Relaxed crystal structures

Cs2Sr3Cl8 (C2/m), relaxed in r2SCAN+rVV10:
{"group": "C2/m", "cell": {"a": 16.26, "b": 8.8, "c": 7.478, "beta": 109.51}, "sites": [["Cs", "4i", 0.2731, 0, 0.8355], ["Sr", "2a", 0, 0, 0], ["Sr", "4h", 0, 0.2586, 0.5], ["Cl", "4i", 0.0963, 0, 0.4068], ["Cl", "4i", 0.3877, 0, 0.5282], ["Cl", "8j", 0.1035, 0.2212, 0.8921]]}

Cs2Sr3Cl8 (P-1), no spin, relaxed in r2SCAN+rVV10:
{"group": "P-1", "cell": {"a": 8.123, "b": 8.515, "c": 7.616, "alpha": 88.47, "beta": 108.02, "gamma": 71.43}, "sites": [["Cs", "2i", 0.5474, 0.685, 0.8185], ["Sr", "1a", 0, 0, 0], ["Sr", "2i", 0.0332, 0.2468, 0.5067], ["Cl", "2i", 0.2062, 0.9214, 0.4021], ["Cl", "2i", 0.2574, 0.4476, 0.5145], ["Cl", "2i", 0.2571, 0.0902, 0.8752], ["Cl", "2i", 0.1355, 0.6767, 0.895]]}

Cs2Sr3Cl8 (C2/m), relaxed in r2SCAN:
{"group": "C2/m", "cell": {"a": 16.512, "b": 8.882, "c": 7.528, "beta": 109.52}, "sites": [["Cs", "4i", 0.2734, 0, 0.8369], ["Sr", "2a", 0, 0, 0], ["Sr", "4h", 0, 0.2584, 0.5], ["Cl", "4i", 0.0945, 0, 0.4064], ["Cl", "4i", 0.3916, 0, 0.5364], ["Cl", "8j", 0.1028, 0.2194, 0.8909]]}
